Relaxed structures from a DFT study of CHCCC adsorbed on Ru(0001)

They can include metastable forms and reference structures, such as a clean host or a free molecule. Learned potentials proposed many of the starting structures, and made any amorphous part.

A slab (C4HRu64), relaxed in rev-vdW-DF2 with the first 32 atoms held:
69
Lattice="10.8425 0 0 -5.4212 9.3898 0 0 0 22.5" pbc="T T F"
Ru 0 1.565 6
Ru 2.711 1.565 6
Ru 5.421 1.565 6
Ru 8.132 1.565 6
Ru -1.355 3.912 6
Ru 1.355 3.912 6
Ru 4.066 3.912 6
Ru 6.777 3.912 6
Ru -2.711 6.26 6
Ru 0 6.26 6
Ru 2.711 6.26 6
Ru 5.421 6.26 6
Ru -4.066 8.607 6
Ru -1.355 8.607 6
Ru 1.355 8.607 6
Ru 4.066 8.607 6
Ru 1.355 0.783 8.138
Ru 4.066 0.783 8.138
Ru 6.777 0.783 8.138
Ru 9.487 0.783 8.138
Ru 0 3.13 8.138
Ru 2.711 3.13 8.138
Ru 5.421 3.13 8.138
Ru 8.132 3.13 8.138
Ru -1.355 5.477 8.138
Ru 1.355 5.477 8.138
Ru 4.066 5.477 8.138
Ru 6.777 5.477 8.138
Ru -2.711 7.825 8.138
Ru 0 7.825 8.138
Ru 2.711 7.825 8.138
Ru 5.421 7.825 8.138
Ru 4.072 3.902 10.241
Ru 0.002 6.259 10.25
Ru 0.005 1.559 10.271
Ru 2.719 1.56 10.274
Ru 5.429 1.56 10.272
Ru 8.14 1.56 10.267
Ru -1.353 3.918 10.265
Ru 1.364 3.902 10.268
Ru 6.778 3.909 10.263
Ru 2.719 6.249 10.266
Ru -2.704 6.257 10.271
Ru 5.418 6.253 10.281
Ru -4.062 8.615 10.28
Ru -1.349 8.598 10.276
Ru 1.35 8.615 10.276
Ru 4.078 8.608 10.257
Ru 1.366 0.813 12.332
Ru 4.077 0.782 12.332
Ru 6.78 0.807 12.332
Ru 9.489 0.798 12.326
Ru 0.003 3.1 12.323
Ru 2.716 3.122 12.322
Ru 5.418 3.146 12.323
Ru 8.131 3.138 12.327
Ru 6.795 5.464 12.327
Ru -2.746 7.85 12.328
Ru 5.449 7.839 12.332
Ru -1.441 5.438 12.412
Ru 1.362 5.435 12.394
Ru 4.119 5.504 12.405
Ru -0.009 7.901 12.417
Ru 2.749 7.877 12.383
C -0.227 6.233 13.72
C 2.304 6.562 14.011
C 3.672 6.662 14.072
C 0.956 6.655 14.2
H 4.246 6.989 14.944

A slab (C4HRu64), relaxed in rev-vdW-DF2 with the first 32 atoms held:
69
Lattice="10.8425 0 0 -5.4212 9.3898 0 0 0 22.5" pbc="T T F"
Ru 0 1.565 6
Ru 2.711 1.565 6
Ru 5.421 1.565 6
Ru 8.132 1.565 6
Ru -1.355 3.912 6
Ru 1.355 3.912 6
Ru 4.066 3.912 6
Ru 6.777 3.912 6
Ru -2.711 6.26 6
Ru 0 6.26 6
Ru 2.711 6.26 6
Ru 5.421 6.26 6
Ru -4.066 8.607 6
Ru -1.355 8.607 6
Ru 1.355 8.607 6
Ru 4.066 8.607 6
Ru 1.355 0.783 8.138
Ru 4.066 0.783 8.138
Ru 6.777 0.783 8.138
Ru 9.487 0.783 8.138
Ru 0 3.13 8.138
Ru 2.711 3.13 8.138
Ru 5.421 3.13 8.138
Ru 8.132 3.13 8.138
Ru -1.355 5.477 8.138
Ru 1.355 5.477 8.138
Ru 4.066 5.477 8.138
Ru 6.777 5.477 8.138
Ru -2.711 7.825 8.138
Ru 0 7.825 8.138
Ru 2.711 7.825 8.138
Ru 5.421 7.825 8.138
Ru 8.133 1.564 10.25
Ru -4.054 8.607 10.241
Ru 0.013 1.562 10.268
Ru 2.719 1.56 10.274
Ru 5.432 1.564 10.276
Ru -1.359 3.908 10.265
Ru 1.363 3.911 10.271
Ru 4.061 3.906 10.28
Ru 6.782 3.908 10.271
Ru 2.716 6.249 10.257
Ru -2.707 6.261 10.263
Ru 0.008 6.255 10.267
Ru 5.425 6.266 10.281
Ru -1.347 8.604 10.272
Ru 1.346 8.608 10.276
Ru 4.079 8.605 10.266
Ru 1.365 0.782 12.322
Ru 4.071 0.773 12.332
Ru 0.027 3.143 12.323
Ru 2.69 3.106 12.332
Ru 5.382 3.148 12.328
Ru 4.068 5.447 12.332
Ru -1.363 5.474 12.326
Ru 1.343 5.468 12.326
Ru 6.797 5.468 12.327
Ru -2.726 7.82 12.323
Ru -0.019 7.81 12.332
Ru 6.706 0.752 12.418
Ru 9.527 0.799 12.394
Ru 8.124 3.225 12.413
Ru 2.685 7.766 12.384
Ru 5.425 7.767 12.406
C 8.043 1.775 13.718
C 3.599 8.809 14.011
C 4.198 7.574 14.073
C 8.264 0.539 14.199
H 4.203 6.914 14.945

A slab (C4HRu64), relaxed in rev-vdW-DF2 with the first 32 atoms held:
69
Lattice="10.8425 0 0 -5.4212 9.3898 0 0 0 22.5" pbc="T T F"
Ru 0 1.565 6
Ru 2.711 1.565 6
Ru 5.421 1.565 6
Ru 8.132 1.565 6
Ru -1.355 3.912 6
Ru 1.355 3.912 6
Ru 4.066 3.912 6
Ru 6.777 3.912 6
Ru -2.711 6.26 6
Ru 0 6.26 6
Ru 2.711 6.26 6
Ru 5.421 6.26 6
Ru -4.066 8.607 6
Ru -1.355 8.607 6
Ru 1.355 8.607 6
Ru 4.066 8.607 6
Ru 1.355 0.783 8.138
Ru 4.066 0.783 8.138
Ru 6.777 0.783 8.138
Ru 9.487 0.783 8.138
Ru 0 3.13 8.138
Ru 2.711 3.13 8.138
Ru 5.421 3.13 8.138
Ru 8.132 3.13 8.138
Ru -1.355 5.477 8.138
Ru 1.355 5.477 8.138
Ru 4.066 5.477 8.138
Ru 6.777 5.477 8.138
Ru -2.711 7.825 8.138
Ru 0 7.825 8.138
Ru 2.711 7.825 8.138
Ru 5.421 7.825 8.138
Ru 0.004 6.239 10.241
Ru 0.007 1.561 10.274
Ru 2.703 1.562 10.262
Ru 5.438 1.561 10.252
Ru 8.137 1.568 10.262
Ru -1.353 3.909 10.275
Ru 1.361 3.911 10.261
Ru 4.064 3.904 10.264
Ru 6.798 3.909 10.251
Ru -2.706 6.264 10.274
Ru 2.706 6.257 10.278
Ru 5.422 6.254 10.268
Ru -4.052 8.609 10.274
Ru -1.35 8.586 10.254
Ru 1.358 8.608 10.283
Ru 4.067 8.611 10.27
Ru 1.339 0.783 12.332
Ru 9.477 0.787 12.329
Ru 0.003 3.134 12.327
Ru 8.151 3.145 12.324
Ru -1.361 5.473 12.323
Ru 1.344 5.495 12.321
Ru 4.063 5.516 12.335
Ru 6.788 5.489 12.321
Ru -2.743 7.817 12.337
Ru 2.748 7.823 12.334
Ru 5.425 7.834 12.322
Ru 4.054 0.769 12.382
Ru 6.795 0.779 12.431
Ru 2.709 3.14 12.413
Ru 5.41 3.231 12.389
Ru 0.025 7.77 12.408
C 0.02 9.104 13.83
C 4.622 2.167 14.011
C 3.951 3.361 14.086
C 5.335 1.006 14.165
H 3.916 4.034 14.947

A slab (C4HRu64), relaxed in rev-vdW-DF2 with the first 32 atoms held:
69
Lattice="10.8425 0 0 -5.4212 9.3898 0 0 0 22.5" pbc="T T F"
Ru 0 1.565 6
Ru 2.711 1.565 6
Ru 5.421 1.565 6
Ru 8.132 1.565 6
Ru -1.355 3.912 6
Ru 1.355 3.912 6
Ru 4.066 3.912 6
Ru 6.777 3.912 6
Ru -2.711 6.26 6
Ru 0 6.26 6
Ru 2.711 6.26 6
Ru 5.421 6.26 6
Ru -4.066 8.607 6
Ru -1.355 8.607 6
Ru 1.355 8.607 6
Ru 4.066 8.607 6
Ru 1.355 0.783 8.138
Ru 4.066 0.783 8.138
Ru 6.777 0.783 8.138
Ru 9.487 0.783 8.138
Ru 0 3.13 8.138
Ru 2.711 3.13 8.138
Ru 5.421 3.13 8.138
Ru 8.132 3.13 8.138
Ru -1.355 5.477 8.138
Ru 1.355 5.477 8.138
Ru 4.066 5.477 8.138
Ru 6.777 5.477 8.138
Ru -2.711 7.825 8.138
Ru 0 7.825 8.138
Ru 2.711 7.825 8.138
Ru 5.421 7.825 8.138
Ru 8.139 1.52 10.221
Ru -0.005 1.557 10.28
Ru 2.718 1.561 10.268
Ru 5.438 1.555 10.28
Ru -1.337 3.919 10.251
Ru 1.365 3.913 10.268
Ru 4.067 3.915 10.271
Ru 6.766 3.92 10.252
Ru -2.705 6.248 10.276
Ru 2.718 6.245 10.276
Ru 0.009 6.256 10.258
Ru 5.424 6.251 10.257
Ru -4.061 8.601 10.274
Ru -1.347 8.6 10.275
Ru 1.358 8.612 10.274
Ru 4.07 8.612 10.277
Ru 1.345 0.786 12.333
Ru 4.08 0.785 12.332
Ru 0.064 3.149 12.325
Ru 2.71 3.12 12.33
Ru 5.366 3.143 12.327
Ru 8.133 3.165 12.285
Ru 1.35 5.474 12.326
Ru 4.079 5.478 12.33
Ru 0.01 7.842 12.334
Ru 2.713 7.778 12.332
Ru 5.414 7.841 12.331
Ru -2.706 7.858 12.334
Ru 6.719 0.736 12.426
Ru 9.55 0.737 12.423
Ru -1.375 5.488 12.415
Ru 6.801 5.489 12.412
C 8.14 1.531 13.672
C -2.718 5.395 14.128
C 8.141 4.028 14.256
C 8.146 2.713 14.37
H -2.718 6.094 14.969
